Relaxed structures from a DFT study of an adlayer of (CH3)3CN on Si-terminated tetragonal WSi2(112)

They can include metastable forms and reference structures, such as a clean host or a free molecule. Learned potentials proposed many of the starting structures, and made any amorphous part.

A slab (C20H45N5Si60W24), relaxed in rev-vdW-DF2 with the first 48 atoms held:
154
Lattice="12.8777 0 0 -3.2607 9.6582 0 0 0 27.5" pbc="T T F"
Si 3.079 3.092 6
Si 9.518 3.092 6
Si -0.154 6.311 6
Si 6.285 6.311 6
Si 3.051 9.531 6
Si 9.49 9.531 6
Si 5.51 2.3 6.67
Si 11.949 2.3 6.67
Si 2.276 5.519 6.67
Si 8.715 5.519 6.67
Si -0.957 8.739 6.67
Si 5.482 8.739 6.67
W 1.479 1.485 7.322
W 7.918 1.485 7.322
W 4.685 4.705 7.322
W 11.124 4.705 7.322
W 1.451 7.924 7.322
W 7.89 7.924 7.322
Si 3.887 0.671 7.973
Si 10.326 0.671 7.973
Si 0.654 3.89 7.973
Si 7.093 3.89 7.973
Si 3.86 7.109 7.973
Si 10.299 7.109 7.973
Si 3.085 3.098 8.643
Si 9.524 3.098 8.643
Si -0.148 6.317 8.643
Si 6.29 6.317 8.643
Si 3.057 9.537 8.643
Si 9.496 9.537 8.643
W 5.493 2.283 9.294
W 11.932 2.283 9.294
W 2.26 5.503 9.294
W 8.699 5.503 9.294
W -0.973 8.722 9.294
W 5.465 8.722 9.294
Si 1.462 1.468 9.946
Si 7.901 1.468 9.946
Si 4.668 4.688 9.946
Si 11.107 4.688 9.946
Si 1.435 7.907 9.946
Si 7.874 7.907 9.946
Si 3.893 0.676 10.616
Si 10.332 0.676 10.616
Si 0.66 3.896 10.616
Si 7.099 3.896 10.616
Si 3.866 7.115 10.616
Si 10.304 7.115 10.616
W 3.077 3.102 11.32
W 9.518 3.099 11.309
W -0.153 6.306 11.292
W 6.291 6.312 11.32
W 3.066 9.522 11.316
W 9.479 9.537 11.28
Si 5.522 2.3 11.884
Si 11.926 2.312 11.865
Si 2.287 5.501 11.882
Si 8.72 5.533 11.921
Si -0.97 8.742 11.899
Si 5.465 8.75 11.907
Si 7.909 7.957 12.65
Si 1.483 1.451 12.695
Si 7.92 1.513 12.713
Si 4.683 4.721 12.736
Si 11.159 4.707 12.671
Si 1.413 7.923 12.709
W 3.881 0.664 13.161
W 10.33 0.679 13.173
W 0.647 3.902 13.175
W 7.138 3.905 13.19
W 3.851 7.11 13.206
W 10.329 7.177 13.168
Si 6.199 0.028 13.881
Si 3.221 2.967 13.902
Si 9.49 3.28 13.896
Si -0.22 6.267 13.928
Si 6.216 6.463 13.865
Si 9.449 9.463 13.919
Si -0.687 2.113 14.295
Si 2.112 5.673 14.337
Si 5.527 2.363 14.384
Si 5.626 8.695 14.426
Si 9.015 5.53 14.452
Si -0.79 8.749 14.693
N 10.486 2.164 14.914
N 7.248 5.452 14.944
N 2.179 3.942 14.992
N 3.874 8.689 15.056
H 8.084 2.47 15.891
H 0.699 1.824 15.997
H 4.911 4.938 16.008
H 8.436 0.764 16.059
H 5.08 6.692 16.135
H 1.572 7.556 16.232
H 7.584 7.625 16.336
N -0.664 8.772 16.322
H 4.82 0.182 16.437
H 2.379 1.404 16.359
C 10.143 1.999 16.375
H -0.012 4.462 16.358
C 6.906 5.559 16.427
H 7.43 9.565 16.395
C 8.66 1.746 16.475
C 1.952 3.558 16.451
H 3.043 6.532 16.504
C 1.57 2.106 16.608
H 10.295 4.183 16.616
C 5.417 5.744 16.552
C 3.413 8.66 16.555
H 6.305 1.176 16.674
H -1.821 6.38 16.695
C 2.52 7.454 16.785
H 9.626 8.647 16.836
C 5.812 0.226 16.914
H 4.077 3.219 16.889
H 6.668 3.464 16.93
C 10.891 0.822 16.966
H 11.968 1.006 16.954
C 0.88 4.475 16.994
H 1.252 5.503 17.025
C 7.685 6.747 16.988
H 5.583 8.505 17.048
C 10.574 3.255 17.139
H 8.755 6.504 17.059
H 8.322 4.105 17.189
C 7.258 4.333 17.247
H 11.66 3.254 17.263
C 3.201 3.722 17.325
H 8.33 1.779 17.521
H 3.428 4.772 17.513
C 4.61 8.594 17.546
H 5.136 5.707 17.612
H -0.294 6.354 17.608
C -1.306 6.759 17.592
C -1.243 8.291 17.558
H 1.303 1.944 17.662
C -2.673 8.808 17.754
H 2.271 7.387 17.857
H 0.589 0.216 17.992
H 5.642 0.206 18.002
H 10.587 0.664 18.013
H 0.606 4.189 18.021
H 7.328 7.008 17.997
H 10.126 3.264 18.144
H 4.504 7.731 18.216
H 4.648 9.491 18.174
H 2.999 3.251 18.299
H 7.017 4.544 18.302
H -1.835 6.396 18.49
H 9.706 8.284 18.585
H 2.954 0.218 18.731
H 0.607 8.348 18.733
C -0.403 8.78 18.756
H -0.878 8.49 19.709

A slab (C20H45N5Si60W24), relaxed in rev-vdW-DF2 with the first 48 atoms held:
154
Lattice="12.8777 0 0 -3.2607 9.6582 0 0 0 27.5" pbc="T T F"
Si 3.079 3.092 6
Si 9.518 3.092 6
Si -0.154 6.311 6
Si 6.285 6.311 6
Si 3.051 9.531 6
Si 9.49 9.531 6
Si 5.51 2.3 6.67
Si 11.949 2.3 6.67
Si 2.276 5.519 6.67
Si 8.715 5.519 6.67
Si -0.957 8.739 6.67
Si 5.482 8.739 6.67
W 1.479 1.485 7.322
W 7.918 1.485 7.322
W 4.685 4.705 7.322
W 11.124 4.705 7.322
W 1.451 7.924 7.322
W 7.89 7.924 7.322
Si 3.887 0.671 7.973
Si 10.326 0.671 7.973
Si 0.654 3.89 7.973
Si 7.093 3.89 7.973
Si 3.86 7.109 7.973
Si 10.299 7.109 7.973
Si 3.085 3.098 8.643
Si 9.524 3.098 8.643
Si -0.148 6.317 8.643
Si 6.29 6.317 8.643
Si 3.057 9.537 8.643
Si 9.496 9.537 8.643
W 5.493 2.283 9.294
W 11.932 2.283 9.294
W 2.26 5.503 9.294
W 8.699 5.503 9.294
W -0.973 8.722 9.294
W 5.465 8.722 9.294
Si 1.462 1.468 9.946
Si 7.901 1.468 9.946
Si 4.668 4.688 9.946
Si 11.107 4.688 9.946
Si 1.435 7.907 9.946
Si 7.874 7.907 9.946
Si 3.893 0.676 10.616
Si 10.332 0.676 10.616
Si 0.66 3.896 10.616
Si 7.099 3.896 10.616
Si 3.866 7.115 10.616
Si 10.304 7.115 10.616
W 3.078 3.102 11.32
W 9.518 3.099 11.309
W -0.153 6.306 11.292
W 6.292 6.312 11.321
W 3.066 9.522 11.316
W 9.479 9.537 11.28
Si 5.522 2.3 11.885
Si 11.926 2.312 11.865
Si 2.287 5.501 11.882
Si 8.721 5.533 11.921
Si -0.969 8.742 11.899
Si 5.465 8.751 11.906
Si 7.909 7.957 12.649
Si 1.483 1.451 12.695
Si 7.92 1.514 12.713
Si 4.684 4.721 12.735
Si 11.159 4.707 12.671
Si 1.414 7.923 12.709
W 3.881 0.665 13.161
W 10.331 0.679 13.173
W 0.647 3.902 13.174
W 7.138 3.906 13.19
W 3.851 7.111 13.206
W 10.329 7.178 13.167
Si 6.199 0.029 13.881
Si 3.221 2.967 13.902
Si 9.489 3.281 13.896
Si -0.22 6.267 13.928
Si 6.216 6.462 13.865
Si 9.448 9.464 13.919
Si -0.687 2.114 14.296
Si 2.112 5.675 14.337
Si 5.527 2.365 14.385
Si 5.625 8.696 14.426
Si 9.016 5.531 14.451
Si -0.788 8.749 14.694
N 10.485 2.164 14.913
N 7.25 5.454 14.944
N 2.179 3.943 14.991
N 3.874 8.69 15.056
H 8.084 2.475 15.893
H 0.708 1.818 15.994
H 4.921 4.931 16.013
H 8.432 0.767 16.059
H 5.077 6.686 16.138
H 1.572 7.556 16.232
H 7.584 7.632 16.327
N -0.663 8.774 16.322
H 4.819 0.181 16.438
H 2.389 1.409 16.362
C 10.142 1.998 16.375
C 1.952 3.56 16.45
H -0.016 4.459 16.355
C 6.912 5.565 16.428
H 7.424 9.563 16.392
C 8.659 1.749 16.475
H 3.043 6.533 16.504
C 1.575 2.106 16.607
H 10.308 4.181 16.616
C 5.421 5.741 16.556
C 3.412 8.661 16.555
H 6.303 1.176 16.674
H -1.817 6.381 16.693
C 2.52 7.454 16.785
H 9.628 8.65 16.838
C 5.811 0.226 16.914
H 11.966 1 16.948
H 4.076 3.225 16.891
H 6.679 3.471 16.944
C 10.889 0.819 16.963
C 0.877 4.475 16.99
H 1.248 5.504 17.016
C 7.687 6.757 16.983
H 5.582 8.504 17.046
C 10.579 3.252 17.139
H 8.758 6.517 17.054
H 8.335 4.115 17.184
H 11.664 3.243 17.267
C 3.199 3.73 17.324
C 7.272 4.343 17.25
H 8.33 1.781 17.522
H 3.424 4.78 17.507
C 4.61 8.595 17.546
H 5.142 5.702 17.617
H -0.296 6.354 17.616
C -1.307 6.761 17.593
C -1.241 8.293 17.559
H 1.305 1.946 17.66
C -2.67 8.812 17.755
H 2.271 7.387 17.857
H 0.593 0.221 17.991
H 5.641 0.206 18.003
H 10.587 0.661 18.011
H 0.605 4.193 18.018
H 7.331 7.022 17.991
H 10.129 3.264 18.144
H 4.504 7.733 18.216
H 4.649 9.492 18.173
H 2.996 3.263 18.3
H 7.04 4.559 18.306
H -1.842 6.399 18.488
H 9.708 8.29 18.588
H 2.957 0.218 18.732
H 0.61 8.348 18.732
C -0.4 8.78 18.756
H -0.874 8.49 19.709

A slab (C20H45N5Si60W24), relaxed in rev-vdW-DF2 with the first 48 atoms held:
154
Lattice="12.8777 0 0 -3.2607 9.6582 0 0 0 27.5" pbc="T T F"
Si 3.079 3.092 6
Si 9.518 3.092 6
Si -0.154 6.311 6
Si 6.285 6.311 6
Si 3.051 9.531 6
Si 9.49 9.531 6
Si 5.51 2.3 6.67
Si 11.949 2.3 6.67
Si 2.276 5.519 6.67
Si 8.715 5.519 6.67
Si -0.957 8.739 6.67
Si 5.482 8.739 6.67
W 1.479 1.485 7.322
W 7.918 1.485 7.322
W 4.685 4.705 7.322
W 11.124 4.705 7.322
W 1.451 7.924 7.322
W 7.89 7.924 7.322
Si 3.887 0.671 7.973
Si 10.326 0.671 7.973
Si 0.654 3.89 7.973
Si 7.093 3.89 7.973
Si 3.86 7.109 7.973
Si 10.299 7.109 7.973
Si 3.085 3.098 8.643
Si 9.524 3.098 8.643
Si -0.148 6.317 8.643
Si 6.29 6.317 8.643
Si 3.057 9.537 8.643
Si 9.496 9.537 8.643
W 5.493 2.283 9.294
W 11.932 2.283 9.294
W 2.26 5.503 9.294
W 8.699 5.503 9.294
W -0.973 8.722 9.294
W 5.465 8.722 9.294
Si 1.462 1.468 9.946
Si 7.901 1.468 9.946
Si 4.668 4.688 9.946
Si 11.107 4.688 9.946
Si 1.435 7.907 9.946
Si 7.874 7.907 9.946
Si 3.893 0.676 10.616
Si 10.332 0.676 10.616
Si 0.66 3.896 10.616
Si 7.099 3.896 10.616
Si 3.866 7.115 10.616
Si 10.304 7.115 10.616
W -0.159 6.309 11.248
W 3.1 3.09 11.33
W 9.502 3.091 11.269
W 6.287 6.313 11.317
W 3.046 9.52 11.339
W 9.487 9.536 11.27
Si 2.304 5.484 11.828
Si 5.488 2.304 11.931
Si 11.946 2.299 11.912
Si 8.701 5.524 11.882
Si -0.963 8.735 11.883
Si 5.484 8.753 11.926
Si 11.131 4.691 12.579
Si 7.937 1.524 12.657
Si 4.698 4.744 12.713
Si 1.385 7.963 12.683
Si 7.933 7.956 12.68
Si 1.387 1.436 12.797
W 10.347 7.136 13.13
W 3.851 0.664 13.243
W 10.345 0.737 13.168
W 0.618 3.936 13.189
W 7.126 3.912 13.177
W 3.902 7.11 13.209
Si 6.216 0.049 13.886
Si 2.869 3.14 13.855
Si 9.502 3.051 13.913
Si 6.274 6.496 13.882
Si 9.454 9.512 13.92
Si 1.895 5.943 14.124
Si 9.054 5.375 14.313
Si 5.688 2.287 14.443
Si -0.55 6.071 14.352
Si 5.719 8.766 14.435
Si -0.859 8.493 14.534
Si -0.791 2.43 14.74
N 7.319 5.415 14.883
N 3.934 2.281 15.027
N 3.959 8.656 14.951
N -0.644 7.169 15.785
H 1.588 1.23 16.048
H 4.963 5.538 15.957
H 4.997 0.116 16.142
H 1.593 8.015 16.079
H 5.502 3.896 16.274
H 7.488 1.143 16.446
N -0.665 2.48 16.37
H 1.671 3.486 16.371
C 7.077 5.314 16.368
C 3.606 8.706 16.435
H 2.966 0.14 16.467
C 3.452 2.245 16.507
H 7.721 3.253 16.505
H 3.196 4.429 16.499
C 5.631 4.936 16.581
H 6.837 7.483 16.551
C 2.108 8.847 16.579
H 7.87 9.601 16.573
C 2.478 1.097 16.681
H 11.187 4.891 16.737
C 2.669 3.523 16.828
H 9.013 4.423 16.837
H 3.502 6.573 16.759
H 8.483 6.929 16.771
H 0.679 5.085 16.928
C 7.623 0.229 17.044
H 9.67 2.019 16.95
C 7.945 4.222 16.973
C 7.438 6.67 16.983
H 8.7 0.01 17.079
H 5.59 1.932 17.054
H 10.113 6.293 17.081
H 9.564 9.601 17.099
C -0.662 6.75 17.222
H 5.082 7.299 17.167
C 4.003 7.451 17.183
C 11.81 0.26 17.38
C -1.842 5.783 17.37
C 4.614 2.091 17.527
H 1.51 6.551 17.537
C 11.74 1.786 17.551
H 5.339 5.033 17.636
C 0.594 5.956 17.591
H 1.848 8.833 17.645
H 2.145 1.067 17.726
C 10.282 2.168 17.849
H 2.525 3.588 17.919
H -1.801 8.452 17.963
H 7.283 0.422 18.074
H 10.222 3.222 18.145
H 7.75 4.144 18.055
H 7.292 6.661 18.075
H 4.427 1.236 18.189
H 4.7 2.981 18.161
H 3.696 7.552 18.236
C -0.884 7.898 18.205
H -0.045 8.601 18.238
H 8.263 9.393 18.308
H 10.94 5.444 18.415
H 0.499 5.572 18.62
H 9.868 1.558 18.67
H 0.744 1.915 18.686
C -0.307 2.213 18.779
H -0.34 3.308 18.887
H -1.003 7.474 19.214
H 12.165 1.759 19.698

A slab (C24H54N6Si60W24), relaxed in rev-vdW-DF2 with the first 48 atoms held:
168
Lattice="12.8777 0 0 -3.2607 9.6582 0 0 0 27.5" pbc="T T F"
Si 3.079 3.092 6
Si 9.518 3.092 6
Si -0.154 6.311 6
Si 6.285 6.311 6
Si 3.051 9.531 6
Si 9.49 9.531 6
Si 5.51 2.3 6.67
Si 11.949 2.3 6.67
Si 2.276 5.519 6.67
Si 8.715 5.519 6.67
Si -0.957 8.739 6.67
Si 5.482 8.739 6.67
W 1.479 1.485 7.322
W 7.918 1.485 7.322
W 4.685 4.705 7.322
W 11.124 4.705 7.322
W 1.451 7.924 7.322
W 7.89 7.924 7.322
Si 3.887 0.671 7.973
Si 10.326 0.671 7.973
Si 0.654 3.89 7.973
Si 7.093 3.89 7.973
Si 3.86 7.109 7.973
Si 10.299 7.109 7.973
Si 3.085 3.098 8.643
Si 9.524 3.098 8.643
Si -0.148 6.317 8.643
Si 6.29 6.317 8.643
Si 3.057 9.537 8.643
Si 9.496 9.537 8.643
W 5.493 2.283 9.294
W 11.932 2.283 9.294
W 2.26 5.503 9.294
W 8.699 5.503 9.294
W -0.973 8.722 9.294
W 5.465 8.722 9.294
Si 1.462 1.468 9.946
Si 7.901 1.468 9.946
Si 4.668 4.688 9.946
Si 11.107 4.688 9.946
Si 1.435 7.907 9.946
Si 7.874 7.907 9.946
Si 3.893 0.676 10.616
Si 10.332 0.676 10.616
Si 0.66 3.896 10.616
Si 7.099 3.896 10.616
Si 3.866 7.115 10.616
Si 10.304 7.115 10.616
W 3.062 3.108 11.31
W 9.534 3.084 11.307
W -0.15 6.3 11.297
W 6.268 6.311 11.334
W 3.059 9.529 11.274
W 9.48 9.532 11.302
Si -0.92 8.695 11.816
Si 5.502 2.307 11.923
Si 11.931 2.314 11.866
Si 2.261 5.526 11.937
Si 5.481 8.706 11.877
Si 8.689 5.486 12.001
Si 1.492 1.498 12.63
Si 11.122 4.709 12.622
Si 1.482 7.935 12.623
Si 7.892 1.496 12.676
Si 4.683 4.746 12.743
Si 7.877 7.939 12.668
W 3.916 0.675 13.135
W 10.342 0.693 13.177
W 0.679 3.937 13.196
W 7.04 3.859 13.193
W 3.823 7.126 13.217
W 10.38 7.164 13.192
Si 3.317 3.005 13.885
Si 9.335 3.307 13.872
Si 9.401 9.513 13.934
Si 3.021 9.552 13.872
Si 6.743 6.243 14.037
Si -0.409 6.092 14.154
Si -1.09 9.013 14.171
Si -0.73 2.223 14.28
Si 5.354 8.92 14.29
Si 2.074 5.74 14.559
N 10.436 2.268 14.861
N 5.423 7.207 14.884
Si 5.799 2.202 15.042
N 2.191 3.932 14.971
Si 9.025 6.596 15.237
N 0.679 6.477 15.484
H 2.182 8.499 15.684
H 1.425 1.418 15.756
H 8.427 0.952 16.128
H 5.247 4.856 16.09
H 0.835 9.526 16.102
H -1.128 8.773 16.238
H 3.145 1.557 16.286
H 8.088 2.679 16.289
C 10.192 2.218 16.35
H -0.118 3.138 16.379
C 1.988 3.406 16.406
H 11.135 4.21 16.39
H 3.228 6.728 16.352
C 5.365 6.997 16.385
C 1.421 8.673 16.448
H 11.07 0.229 16.468
C 2.116 1.889 16.47
N 5.576 1.944 16.636
C 8.752 1.876 16.628
H 6.854 5.416 16.617
C 5.772 5.578 16.725
H -1.625 7.14 16.713
C 0.573 7.426 16.655
H 3.775 8.359 16.69
H 0.337 4.782 16.765
N 9.118 6.593 16.84
H 7.31 7.891 16.799
H 5.934 9.031 16.777
C 10.399 3.615 16.942
C 0.609 3.742 16.922
H 9.465 4.19 16.925
C 3.988 7.308 16.883
C -0.859 7.902 16.874
C 11.121 1.188 16.994
H 12.172 1.5 17.009
H 4.027 3.578 17.081
H 3.129 5.106 17.1
C 6.258 8.024 17.062
C 3.054 4.037 17.284
H 1.917 8.958 17.369
H 1.83 1.556 17.481
H 7.221 0.21 17.637
H 8.626 1.767 17.709
H 5.508 5.381 17.768
H -0.942 8.295 17.897
H 10.815 1.035 18.04
H 0.539 3.488 17.991
H 10.729 3.53 17.986
H 1.959 6.285 17.958
C 0.976 6.753 17.991
H 3.916 7.134 17.967
C 5.691 1.751 18.081
H -1.696 5.716 18.056
H 9.898 8.807 18.081
H 6.148 7.96 18.155
H 7.087 3.409 18.264
H 2.801 3.903 18.346
H 0.254 6 18.318
C 9.219 6.722 18.286
H 3.891 0.491 18.381
C 6.676 0.6 18.492
H 8.204 8.645 18.578
C 9.204 8.217 18.693
C 4.356 1.392 18.795
H 3.631 2.205 18.757
C 6.194 3.033 18.773
H 5.427 3.814 18.758
H 7.094 6.422 18.83
H 1.003 7.536 18.765
H 8.09 4.95 18.853
C 10.528 6.068 18.853
H 2.886 9.42 18.969
C 8.084 6.025 19.063
H 7.414 0.959 19.226
H 10.287 5.203 19.487
H -1.785 6.78 19.47
H 6.44 2.833 19.828
H 9.491 8.319 19.751
H 4.581 1.202 19.856
H 8.259 6.159 20.143

A slab (C24H54N6Si60W24), relaxed in rev-vdW-DF2 with the first 48 atoms held:
168
Lattice="12.8777 0 0 -3.2607 9.6582 0 0 0 27.5" pbc="T T F"
Si 3.079 3.092 6
Si 9.518 3.092 6
Si -0.154 6.311 6
Si 6.285 6.311 6
Si 3.051 9.531 6
Si 9.49 9.531 6
Si 5.51 2.3 6.67
Si 11.949 2.3 6.67
Si 2.276 5.519 6.67
Si 8.715 5.519 6.67
Si -0.957 8.739 6.67
Si 5.482 8.739 6.67
W 1.479 1.485 7.322
W 7.918 1.485 7.322
W 4.685 4.705 7.322
W 11.124 4.705 7.322
W 1.451 7.924 7.322
W 7.89 7.924 7.322
Si 3.887 0.671 7.973
Si 10.326 0.671 7.973
Si 0.654 3.89 7.973
Si 7.093 3.89 7.973
Si 3.86 7.109 7.973
Si 10.299 7.109 7.973
Si 3.085 3.098 8.643
Si 9.524 3.098 8.643
Si -0.148 6.317 8.643
Si 6.29 6.317 8.643
Si 3.057 9.537 8.643
Si 9.496 9.537 8.643
W 5.493 2.283 9.294
W 11.932 2.283 9.294
W 2.26 5.503 9.294
W 8.699 5.503 9.294
W -0.973 8.722 9.294
W 5.465 8.722 9.294
Si 1.462 1.468 9.946
Si 7.901 1.468 9.946
Si 4.668 4.688 9.946
Si 11.107 4.688 9.946
Si 1.435 7.907 9.946
Si 7.874 7.907 9.946
Si 3.893 0.676 10.616
Si 10.332 0.676 10.616
Si 0.66 3.896 10.616
Si 7.099 3.896 10.616
Si 3.866 7.115 10.616
Si 10.304 7.115 10.616
W 3.062 3.108 11.31
W 9.534 3.084 11.307
W -0.15 6.3 11.297
W 6.268 6.311 11.334
W 3.059 9.529 11.274
W 9.48 9.532 11.302
Si -0.92 8.695 11.816
Si 5.502 2.307 11.923
Si 11.931 2.314 11.866
Si 2.261 5.526 11.937
Si 5.481 8.706 11.877
Si 8.689 5.486 12
Si 1.492 1.498 12.631
Si 11.122 4.709 12.622
Si 1.482 7.935 12.623
Si 7.892 1.497 12.676
Si 4.683 4.746 12.743
Si 7.877 7.939 12.669
W 3.916 0.675 13.135
W 10.341 0.694 13.177
W 0.679 3.937 13.196
W 7.04 3.859 13.194
W 3.823 7.125 13.217
W 10.38 7.165 13.191
Si 3.317 3.005 13.885
Si 9.335 3.306 13.873
Si 9.4 9.513 13.934
Si 3.021 9.552 13.872
Si 6.741 6.243 14.035
Si -0.409 6.092 14.153
Si -1.089 9.012 14.17
Si -0.729 2.222 14.28
Si 5.353 8.92 14.29
Si 2.074 5.74 14.56
N 10.437 2.268 14.861
N 5.421 7.208 14.884
Si 5.799 2.203 15.043
N 2.19 3.931 14.971
Si 9.024 6.592 15.234
N 0.678 6.477 15.484
H 2.18 8.5 15.684
H 1.424 1.417 15.757
H 8.428 0.955 16.13
H 5.243 4.856 16.086
H 0.834 9.527 16.106
H -1.129 8.776 16.242
H 3.144 1.557 16.286
H 8.089 2.683 16.291
C 10.194 2.218 16.351
H -0.119 3.138 16.379
C 1.987 3.406 16.406
H 11.132 4.213 16.384
H 3.227 6.729 16.352
C 5.364 6.996 16.384
C 1.42 8.673 16.45
H 11.069 0.229 16.468
C 2.115 1.889 16.471
N 5.575 1.945 16.637
C 8.753 1.879 16.629
H 6.852 5.413 16.613
C 5.77 5.577 16.722
H -1.627 7.141 16.709
C 0.572 7.426 16.655
H 3.776 8.359 16.69
H 0.337 4.782 16.765
N 9.117 6.587 16.838
H 7.31 7.888 16.796
H 5.934 9.03 16.776
C 10.404 3.616 16.944
C 0.609 3.742 16.922
H 9.468 4.189 16.936
C 3.987 7.308 16.884
C -0.861 7.902 16.873
C 11.121 1.188 16.994
H 12.173 1.499 17.011
H 4.026 3.577 17.081
H 3.128 5.106 17.101
C 6.259 8.022 17.061
C 3.054 4.037 17.285
H 1.918 8.956 17.37
H 1.829 1.556 17.482
H 7.221 0.213 17.638
H 8.628 1.77 17.71
H 5.507 5.378 17.765
H -0.945 8.29 17.899
H 10.814 1.034 18.04
H 0.538 3.488 17.991
H 10.746 3.53 17.984
H 1.957 6.285 17.957
C 0.974 6.752 17.991
H 3.916 7.133 17.967
C 5.69 1.751 18.082
H -1.691 5.725 18.055
H 9.895 8.803 18.077
H 6.15 7.959 18.154
H 7.083 3.41 18.266
H 2.8 3.902 18.347
H 0.253 5.999 18.317
C 9.218 6.718 18.283
H 3.89 0.49 18.381
C 6.676 0.601 18.493
H 8.202 8.64 18.574
C 9.202 8.212 18.69
C 4.355 1.391 18.795
H 3.629 2.203 18.758
C 6.19 3.033 18.775
H 5.423 3.814 18.759
H 8.087 4.946 18.849
H 7.092 6.419 18.831
H 1.001 7.535 18.765
C 10.526 6.062 18.851
H 2.887 9.421 18.97
C 8.082 6.021 19.061
H 7.414 0.961 19.226
H 10.285 5.187 19.471
H -1.796 6.77 19.481
H 9.489 8.315 19.748
H 6.437 2.834 19.83
H 4.58 1.2 19.857
H 8.26 6.152 20.141

A slab (C24H54N6Si60W24), relaxed in rev-vdW-DF2 with the first 48 atoms held:
168
Lattice="12.8777 0 0 -3.2607 9.6582 0 0 0 27.5" pbc="T T F"
Si 3.079 3.092 6
Si 9.518 3.092 6
Si -0.154 6.311 6
Si 6.285 6.311 6
Si 3.051 9.531 6
Si 9.49 9.531 6
Si 5.51 2.3 6.67
Si 11.949 2.3 6.67
Si 2.276 5.519 6.67
Si 8.715 5.519 6.67
Si -0.957 8.739 6.67
Si 5.482 8.739 6.67
W 1.479 1.485 7.322
W 7.918 1.485 7.322
W 4.685 4.705 7.322
W 11.124 4.705 7.322
W 1.451 7.924 7.322
W 7.89 7.924 7.322
Si 3.887 0.671 7.973
Si 10.326 0.671 7.973
Si 0.654 3.89 7.973
Si 7.093 3.89 7.973
Si 3.86 7.109 7.973
Si 10.299 7.109 7.973
Si 3.085 3.098 8.643
Si 9.524 3.098 8.643
Si -0.148 6.317 8.643
Si 6.29 6.317 8.643
Si 3.057 9.537 8.643
Si 9.496 9.537 8.643
W 5.493 2.283 9.294
W 11.932 2.283 9.294
W 2.26 5.503 9.294
W 8.699 5.503 9.294
W -0.973 8.722 9.294
W 5.465 8.722 9.294
Si 1.462 1.468 9.946
Si 7.901 1.468 9.946
Si 4.668 4.688 9.946
Si 11.107 4.688 9.946
Si 1.435 7.907 9.946
Si 7.874 7.907 9.946
Si 3.893 0.676 10.616
Si 10.332 0.676 10.616
Si 0.66 3.896 10.616
Si 7.099 3.896 10.616
Si 3.866 7.115 10.616
Si 10.304 7.115 10.616
W 3.062 3.108 11.31
W 9.534 3.084 11.308
W -0.15 6.3 11.297
W 6.268 6.311 11.333
W 3.059 9.529 11.274
W 9.48 9.532 11.301
Si -0.92 8.695 11.815
Si 5.502 2.307 11.923
Si 11.931 2.314 11.866
Si 2.261 5.526 11.937
Si 5.481 8.706 11.877
Si 8.689 5.485 12
Si 1.492 1.499 12.63
Si 11.121 4.709 12.622
Si 1.482 7.936 12.623
Si 7.892 1.496 12.676
Si 4.683 4.746 12.743
Si 7.877 7.939 12.668
W 3.916 0.675 13.135
W 10.342 0.693 13.177
W 0.678 3.937 13.196
W 7.04 3.859 13.193
W 3.824 7.125 13.217
W 10.38 7.164 13.19
Si 3.316 3.005 13.885
Si 9.334 3.305 13.874
Si 9.4 9.512 13.934
Si 3.021 9.552 13.872
Si 6.743 6.244 14.035
Si -0.409 6.093 14.152
Si -1.091 9.014 14.169
Si -0.731 2.222 14.28
Si 5.354 8.919 14.291
Si 2.074 5.74 14.559
N 10.435 2.264 14.862
N 5.423 7.207 14.884
Si 5.795 2.202 15.042
N 2.189 3.932 14.971
Si 9.029 6.594 15.235
N 0.679 6.479 15.482
H 2.189 8.495 15.683
H 1.42 1.419 15.752
H 8.433 0.933 16.132
H 5.235 4.851 16.074
H 0.843 9.528 16.094
H -1.124 8.778 16.229
H 3.139 1.556 16.285
H 8.082 2.659 16.288
C 10.19 2.209 16.352
H -0.123 3.139 16.376
C 1.984 3.406 16.405
H 11.135 4.199 16.408
H 3.228 6.727 16.352
C 5.365 6.989 16.383
C 1.425 8.674 16.444
H 11.074 0.223 16.47
C 2.11 1.888 16.468
N 5.57 1.945 16.635
C 8.752 1.86 16.628
H 6.846 5.398 16.601
C 5.766 5.566 16.713
H -1.625 7.149 16.717
C 0.575 7.43 16.651
H 3.781 8.355 16.695
H 0.334 4.784 16.761
N 9.133 6.595 16.837
H 7.314 7.875 16.798
H 5.94 9.018 16.798
C 10.387 3.607 16.945
C 0.604 3.743 16.919
H 9.454 4.183 16.906
C 3.99 7.303 16.885
C -0.856 7.91 16.87
C 11.123 1.183 16.994
H 12.173 1.498 17.008
H 4.021 3.575 17.083
H 3.124 5.104 17.103
C 6.264 8.006 17.068
C 3.049 4.035 17.286
H 1.92 8.96 17.365
H 1.821 1.555 17.478
H 7.21 0.207 17.637
H 8.626 1.753 17.71
H 5.504 5.363 17.755
H -0.936 8.312 17.89
H 10.818 1.029 18.041
H 0.532 3.49 17.989
H 10.694 3.522 17.997
H -1.698 5.687 18.05
H 1.96 6.291 17.955
C 0.976 6.756 17.988
H 3.92 7.125 17.968
C 5.681 1.749 18.08
H 9.887 8.804 18.111
H 6.16 7.927 18.16
H 7.073 3.408 18.27
H 2.794 3.9 18.347
H 0.256 6.001 18.312
C 9.229 6.711 18.284
H 3.883 0.484 18.373
C 6.669 0.599 18.493
H 8.189 8.621 18.588
C 9.191 8.2 18.708
C 4.346 1.386 18.79
H 3.618 2.197 18.751
C 6.18 3.029 18.777
H 5.412 3.81 18.763
H 8.138 4.911 18.83
C 10.549 6.077 18.847
H 7.106 6.358 18.801
H 1 7.539 18.762
C 8.102 5.985 19.045
H 2.88 9.421 18.974
H 7.41 0.961 19.221
H -1.744 6.813 19.416
H 10.322 5.243 19.526
H 6.426 2.827 19.832
H 9.467 8.291 19.771
H 4.568 1.194 19.852
H 8.261 6.116 20.128
